Relaxed structures: Ibam SiSe2(100) on P-6m2 GaSe(0001)

2 cells of SiSe2(100) on 9 of GaSe(0001), with [011] along [11-20]; the film is strained by +1.3% and −3.6% in the plane and −0.3% along its normal. The learned potential PET-MAD placed the film on the substrate, for up to three pairs of terminations. DFT then relaxed up to 6 Å on each side of the interface, with the rest of the substrate held and the rest of the film rigid, and the same atoms of each slab alone.

The interface (72 Ga, 120 Se and 24 Si atoms), relaxed in r2SCAN+rVV10:
216
Lattice="11.2794 0 0 -5.6397 9.7683 0 0 0 64" pbc="T T F"
Se 1.879 1.089 7.162
Se 5.638 1.089 7.162
Se 9.398 1.089 7.162
Se -0.001 4.345 7.162
Se 3.758 4.345 7.162
Se 7.518 4.345 7.162
Se -1.881 7.601 7.162
Se 1.879 7.601 7.162
Se 5.638 7.601 7.162
Ga -0.002 0.003 8.324
Ga 3.757 0.003 8.324
Ga 7.517 0.003 8.324
Ga -1.882 3.259 8.324
Ga 1.877 3.259 8.324
Ga 5.637 3.259 8.324
Ga -3.762 6.515 8.324
Ga -0.002 6.515 8.324
Ga 3.757 6.515 8.324
Ga 0.001 0 10.765
Ga 3.761 0 10.765
Ga 7.521 0 10.765
Ga -1.879 3.256 10.765
Ga 1.881 3.256 10.765
Ga 5.641 3.256 10.765
Ga -3.759 6.512 10.765
Ga 0.001 6.512 10.765
Ga 3.761 6.512 10.765
Se 1.88 1.085 11.925
Se 5.64 1.085 11.925
Se 9.399 1.085 11.925
Se 0 4.341 11.925
Se 3.76 4.341 11.925
Se 7.52 4.341 11.925
Se -1.88 7.597 11.925
Se 1.88 7.597 11.925
Se 5.64 7.597 11.925
Se 0 0 15.192
Se 3.76 0 15.192
Se 7.52 0 15.192
Se -1.88 3.256 15.192
Se 1.88 3.256 15.192
Se 5.64 3.256 15.192
Se -3.76 6.512 15.192
Se 0 6.512 15.192
Se 3.76 6.512 15.192
Ga 0 2.171 16.35
Ga 3.76 2.171 16.35
Ga 7.52 2.171 16.35
Ga -1.88 5.427 16.35
Ga 1.88 5.427 16.35
Ga 5.64 5.427 16.35
Ga -3.76 8.683 16.35
Ga 0 8.683 16.35
Ga 3.76 8.683 16.35
Ga 0 2.171 18.781
Ga 3.76 2.171 18.781
Ga 7.52 2.171 18.781
Ga -1.88 5.427 18.781
Ga 1.88 5.427 18.781
Ga 5.64 5.427 18.781
Ga -3.76 8.683 18.781
Ga 0 8.683 18.781
Ga 3.76 8.683 18.781
Se 0 0 19.938
Se 3.76 0 19.938
Se 7.52 0 19.938
Se -1.88 3.256 19.938
Se 1.88 3.256 19.938
Se 5.64 3.256 19.938
Se -3.76 6.512 19.938
Se 0 6.512 19.938
Se 3.76 6.512 19.938
Se 1.88 1.085 23.205
Se 5.64 1.085 23.205
Se 9.399 1.085 23.205
Se 0 4.341 23.205
Se 3.76 4.341 23.205
Se 7.52 4.341 23.205
Se -1.88 7.597 23.205
Se 1.88 7.597 23.205
Se 5.64 7.597 23.205
Ga 0 0 24.363
Ga 3.76 0 24.363
Ga 7.52 0 24.363
Ga -1.88 3.256 24.363
Ga 1.88 3.256 24.363
Ga 5.64 3.256 24.363
Ga -3.76 6.512 24.363
Ga 0 6.512 24.363
Ga 3.76 6.512 24.363
Ga 0 0 26.795
Ga 3.76 0 26.795
Ga 7.52 0 26.795
Ga -1.88 3.256 26.795
Ga 1.88 3.256 26.795
Ga 5.64 3.256 26.795
Ga -3.76 6.512 26.795
Ga 0 6.512 26.795
Ga 3.76 6.512 26.795
Se 1.88 1.085 27.953
Se 5.64 1.085 27.953
Se 9.399 1.085 27.953
Se 0 4.341 27.953
Se 3.76 4.341 27.953
Se 7.52 4.341 27.953
Se -1.88 7.597 27.953
Se 1.88 7.597 27.953
Se 5.64 7.597 27.953
Se 0 0 31.22
Se 3.76 0 31.22
Se 7.52 0 31.22
Se -1.88 3.256 31.22
Se 1.88 3.256 31.22
Se 5.64 3.256 31.22
Se -3.76 6.512 31.22
Se 0 6.512 31.22
Se 3.76 6.512 31.22
Ga 0.003 2.17 32.372
Ga 3.76 2.172 32.38
Ga 7.518 2.173 32.373
Ga -1.882 5.427 32.376
Ga 1.879 5.427 32.381
Ga 5.639 5.426 32.382
Ga -3.759 8.681 32.375
Ga -0.003 8.684 32.372
Ga 3.761 8.681 32.373
Ga 0.009 2.164 34.801
Ga 3.761 2.175 34.817
Ga 7.524 2.17 34.801
Ga -1.883 5.422 34.806
Ga 1.874 5.43 34.819
Ga 5.636 5.424 34.822
Ga -3.758 8.677 34.806
Ga -0.006 8.685 34.796
Ga 3.765 8.677 34.804
Se -1.869 3.245 35.949
Se 1.88 9.764 35.939
Se 3.757 -0.001 35.964
Se 5.648 3.25 35.979
Se 1.877 3.256 35.975
Se -3.758 6.51 35.973
Se -0.015 6.523 35.957
Se 3.755 6.514 35.981
Se -5.634 9.762 35.961
Se 9.32 0.817 39.167
Se 0.178 9.14 39.224
Se 8.634 4.527 39.362
Se 1 5.468 39.404
Si 7.58 0.114 40.443
Si 8.932 2.601 40.519
Si 0.638 7.373 40.577
Si -0.831 4.976 40.654
Se 7.103 1.953 41.695
Se 2.45 8.081 41.742
Se -0.582 3.082 41.873
Se -1.107 6.83 41.929
Se 3.728 0.72 42.248
Se 3.029 4.369 42.263
Se 6.551 5.601 42.256
Se 5.855 9.25 42.251
Si 1.973 0.1 43.547
Si 3.383 2.542 43.564
Si 4.792 4.984 43.552
Si 6.201 7.426 43.563
Se 1.633 1.913 44.866
Se 5.137 3.168 44.859
Se 4.452 6.798 44.866
Se -3.322 8.052 44.859
Se 9.369 0.726 45.241
Se 8.677 4.36 45.245
Se 0.909 5.61 45.241
Se 0.218 9.244 45.245
Si 7.614 0.101 46.539
Si -0.845 4.985 46.539
Si 9.022 2.542 46.558
Si 0.562 7.426 46.558
Se 7.272 1.913 47.859
Se -0.502 3.168 47.853
Se -1.187 6.798 47.859
Se 2.318 8.052 47.853
Se 3.729 0.726 48.235
Se 3.038 4.36 48.239
Se 6.549 5.61 48.235
Se 5.858 9.244 48.239
Si 1.974 0.101 49.533
Si 4.794 4.985 49.533
Si 3.382 2.542 49.551
Si 6.202 7.426 49.551
Se 5.137 3.168 50.847
Se -3.322 8.052 50.847
Se 1.633 1.913 50.853
Se 4.452 6.798 50.853
Se 9.369 0.726 51.228
Se 8.677 4.36 51.233
Se 0.909 5.61 51.228
Se 0.218 9.244 51.233
Si 7.615 0.1 52.523
Si 9.022 2.541 52.536
Si -0.845 4.984 52.523
Si 0.563 7.425 52.536
Se 7.266 1.922 53.831
Se -0.493 3.156 53.824
Se -1.193 6.806 53.831
Se 2.326 8.04 53.824
Se 3.751 0.694 54.286
Se 3.01 4.38 54.28
Se 6.571 5.578 54.286
Se 5.83 9.264 54.28
Si 1.968 0.095 55.557
Si 3.375 2.538 55.554
Si 4.788 4.979 55.557
Si 6.195 7.422 55.554
Se 1.603 1.934 56.83
Se 5.153 3.137 56.828
Se 4.422 6.818 56.83
Se -3.307 8.021 56.828

The strained slab of Ibam SiSe2(100) alone (48 Se and 24 Si atoms), relaxed in r2SCAN+rVV10:
72
Lattice="11.2794 0 0 -5.6397 9.7683 0 0 0 30.72" pbc="T T F"
Se 9.38 0.698 6.579
Se 8.653 4.377 6.576
Se 0.92 5.582 6.579
Se 0.193 9.261 6.576
Si 7.604 0.098 7.855
Si 9.016 2.539 7.852
Si -0.855 4.982 7.855
Si 0.556 7.423 7.852
Se 7.238 1.941 9.127
Se -0.483 3.138 9.124
Se -1.222 6.825 9.127
Se 2.337 8.022 9.124
Se 3.732 0.719 9.578
Se 3.03 4.368 9.579
Se 6.551 5.604 9.578
Se 5.85 9.252 9.579
Si 1.97 0.103 10.868
Si 3.382 2.544 10.883
Si 4.79 4.987 10.868
Si 6.202 7.428 10.883
Se 1.632 1.916 12.18
Se 5.137 3.171 12.174
Se 4.452 6.801 12.18
Se -3.322 8.055 12.174
Se 9.368 0.729 12.556
Se 8.677 4.363 12.56
Se 0.909 5.613 12.556
Se 0.217 9.247 12.56
Si 7.614 0.104 13.854
Si 9.021 2.545 13.872
Si -0.846 4.988 13.854
Si 0.562 7.429 13.872
Se 7.272 1.916 15.174
Se -0.503 3.171 15.168
Se -1.188 6.801 15.174
Se 2.317 8.055 15.168
Se 3.729 0.729 15.55
Se 6.548 5.613 15.55
Se 3.037 4.363 15.554
Se 5.857 9.247 15.554
Si 1.974 0.104 16.848
Si 4.794 4.988 16.848
Si 3.382 2.545 16.866
Si 6.202 7.429 16.866
Se 1.632 1.916 18.168
Se 5.137 3.171 18.161
Se 4.452 6.801 18.168
Se -3.322 8.055 18.161
Se 9.368 0.729 18.543
Se 8.677 4.363 18.547
Se 0.909 5.613 18.543
Se 0.217 9.247 18.547
Si 7.615 0.102 19.837
Si -0.845 4.987 19.837
Si 9.022 2.544 19.851
Si 0.562 7.428 19.851
Se 7.266 1.925 21.145
Se -0.494 3.159 21.139
Se -1.194 6.809 21.145
Se 2.326 8.043 21.139
Se 3.75 0.697 21.601
Se 3.009 4.383 21.595
Se 6.57 5.581 21.601
Se 5.829 9.267 21.595
Si 1.968 0.098 22.871
Si 3.375 2.541 22.869
Si 4.787 4.982 22.871
Si 6.195 7.425 22.869
Se 1.602 1.937 24.144
Se 5.152 3.14 24.143
Se 4.422 6.821 24.144
Se -3.307 8.024 24.143

The interface (72 Ga, 120 Se and 24 Si atoms), relaxed in r2SCAN+rVV10:
216
Lattice="11.2794 0 0 -5.6397 9.7683 0 0 0 64" pbc="T T F"
Se -0.001 0.003 7.171
Se 3.759 0.003 7.171
Se 7.519 0.003 7.171
Se -1.881 3.259 7.171
Se 1.879 3.259 7.171
Se 5.639 3.259 7.171
Se -3.761 6.515 7.171
Se -0.001 6.515 7.171
Se 3.759 6.515 7.171
Ga -0.002 2.173 8.332
Ga 3.758 2.173 8.332
Ga 7.517 2.173 8.332
Ga -1.882 5.429 8.332
Ga 1.878 5.429 8.332
Ga 5.638 5.429 8.332
Ga -3.762 8.685 8.332
Ga -0.002 8.685 8.332
Ga 3.758 8.685 8.332
Ga 0.001 2.171 10.773
Ga 3.761 2.171 10.773
Ga 7.521 2.171 10.773
Ga -1.879 5.427 10.773
Ga 1.881 5.427 10.773
Ga 5.641 5.427 10.773
Ga -3.759 8.683 10.773
Ga 0.001 8.683 10.773
Ga 3.761 8.683 10.773
Se 0 0 11.934
Se 3.76 0 11.934
Se 7.52 0 11.934
Se -1.88 3.256 11.934
Se 1.88 3.256 11.934
Se 5.64 3.256 11.934
Se -3.76 6.512 11.934
Se 0 6.512 11.934
Se 3.76 6.512 11.934
Se 1.88 1.085 15.201
Se 5.64 1.085 15.201
Se 9.399 1.085 15.201
Se 0 4.341 15.201
Se 3.76 4.341 15.201
Se 7.52 4.341 15.201
Se -1.88 7.597 15.201
Se 1.88 7.597 15.201
Se 5.64 7.597 15.201
Ga 0 0 16.359
Ga 3.76 0 16.359
Ga 7.52 0 16.359
Ga -1.88 3.256 16.359
Ga 1.88 3.256 16.359
Ga 5.64 3.256 16.359
Ga -3.76 6.512 16.359
Ga 0 6.512 16.359
Ga 3.76 6.512 16.359
Ga 0 0 18.791
Ga 3.76 0 18.791
Ga 7.52 0 18.791
Ga -1.88 3.256 18.791
Ga 1.88 3.256 18.791
Ga 5.64 3.256 18.791
Ga -3.76 6.512 18.791
Ga 0 6.512 18.791
Ga 3.76 6.512 18.791
Se 1.88 1.085 19.949
Se 5.64 1.085 19.949
Se 9.399 1.085 19.949
Se 0 4.341 19.949
Se 3.76 4.341 19.949
Se 7.52 4.341 19.949
Se -1.88 7.597 19.949
Se 1.88 7.597 19.949
Se 5.64 7.597 19.949
Se 0 0 23.216
Se 3.76 0 23.216
Se 7.52 0 23.216
Se -1.88 3.256 23.216
Se 1.88 3.256 23.216
Se 5.64 3.256 23.216
Se -3.76 6.512 23.216
Se 0 6.512 23.216
Se 3.76 6.512 23.216
Ga 0 2.171 24.373
Ga 3.76 2.171 24.373
Ga 7.52 2.171 24.373
Ga -1.88 5.427 24.373
Ga 1.88 5.427 24.373
Ga 5.64 5.427 24.373
Ga -3.76 8.683 24.373
Ga 0 8.683 24.373
Ga 3.76 8.683 24.373
Ga 0 2.171 26.805
Ga 3.76 2.171 26.805
Ga 7.52 2.171 26.805
Ga -1.88 5.427 26.805
Ga 1.88 5.427 26.805
Ga 5.64 5.427 26.805
Ga -3.76 8.683 26.805
Ga 0 8.683 26.805
Ga 3.76 8.683 26.805
Se 0 0 27.962
Se 3.76 0 27.962
Se 7.52 0 27.962
Se -1.88 3.256 27.962
Se 1.88 3.256 27.962
Se 5.64 3.256 27.962
Se -3.76 6.512 27.962
Se 0 6.512 27.962
Se 3.76 6.512 27.962
Se 1.88 1.085 31.229
Se 5.64 1.085 31.229
Se 9.399 1.085 31.229
Se 0 4.341 31.229
Se 3.76 4.341 31.229
Se 7.52 4.341 31.229
Se -1.88 7.597 31.229
Se 1.88 7.597 31.229
Se 5.64 7.597 31.229
Ga 7.517 0.001 32.381
Ga -1.882 3.258 32.381
Ga 1.883 3.255 32.382
Ga 5.64 3.257 32.39
Ga -3.761 6.512 32.391
Ga -0.002 6.513 32.384
Ga 3.759 6.513 32.391
Ga -5.638 9.766 32.383
Ga -1.879 9.767 32.384
Ga 7.515 0.004 34.808
Ga -1.878 3.256 34.809
Ga 1.89 3.25 34.811
Ga 5.641 3.26 34.828
Ga -0.004 6.51 34.813
Ga 3.754 6.515 34.83
Ga 7.516 6.509 34.832
Ga -5.633 9.762 34.813
Ga -1.874 9.762 34.816
Se 9.404 1.083 35.949
Se 1.889 1.079 35.968
Se 5.639 1.085 35.977
Se 0.009 4.332 35.954
Se 3.757 4.342 35.988
Se 7.528 4.336 35.99
Se -1.879 7.596 35.981
Se 1.864 7.608 35.967
Se 5.635 7.6 35.992
Se 0.007 1.996 39.148
Se 7.778 0.576 39.263
Se -0.62 5.718 39.344
Se 3.018 6.684 39.409
Si 9.559 1.317 40.454
Si -0.339 3.789 40.499
Si 1.189 6.159 40.645
Si 2.632 8.574 40.6
Se 9.11 3.171 41.695
Se 1.443 4.25 41.84
Se 4.44 9.294 41.762
Se 0.895 7.994 41.947
Se 2.226 0.681 42.245
Se 5.741 1.919 42.247
Se 5.04 5.57 42.259
Se -2.716 6.801 42.252
Si 3.984 1.301 43.542
Si 6.804 6.185 43.547
Si 5.396 3.743 43.56
Si -3.065 8.626 43.558
Se 3.645 3.114 44.861
Se 7.15 4.369 44.855
Se 6.465 7.998 44.861
Se -1.31 9.253 44.855
Se 7.87 0.677 45.24
Se 0.102 1.927 45.236
Se -0.59 5.561 45.24
Se 2.921 6.811 45.236
Si 9.626 1.302 46.534
Si 1.167 6.186 46.534
Si -0.245 3.743 46.553
Si 2.575 8.627 46.553
Se 1.51 4.369 47.848
Se 4.33 9.253 47.848
Se 9.285 3.114 47.855
Se 0.825 7.998 47.855
Se 2.23 0.677 48.234
Se 5.741 1.927 48.23
Se 5.05 5.561 48.234
Se -2.718 6.811 48.23
Si 3.987 1.302 49.528
Si 5.394 3.743 49.546
Si 6.806 6.186 49.528
Si -3.065 8.627 49.546
Se 3.645 3.114 50.848
Se 7.15 4.369 50.842
Se 6.465 7.998 50.848
Se -1.31 9.253 50.842
Se 7.87 0.677 51.228
Se 0.102 1.927 51.224
Se -0.59 5.561 51.228
Se 2.921 6.811 51.224
Si 9.627 1.3 52.518
Si -0.245 3.742 52.531
Si 1.168 6.184 52.518
Si 2.575 8.626 52.531
Se 9.279 3.123 53.826
Se 1.519 4.357 53.819
Se 0.819 8.007 53.826
Se 4.339 9.241 53.819
Se 2.202 0.697 54.275
Se 5.763 1.895 54.281
Se 5.022 5.581 54.275
Se -2.697 6.779 54.281
Si 5.388 3.739 55.549
Si -3.072 8.623 55.549
Si 3.98 1.296 55.552
Si 6.8 6.18 55.552
Se 3.615 3.135 56.825
Se 7.165 4.338 56.823
Se 6.435 8.019 56.825
Se -1.295 9.223 56.823
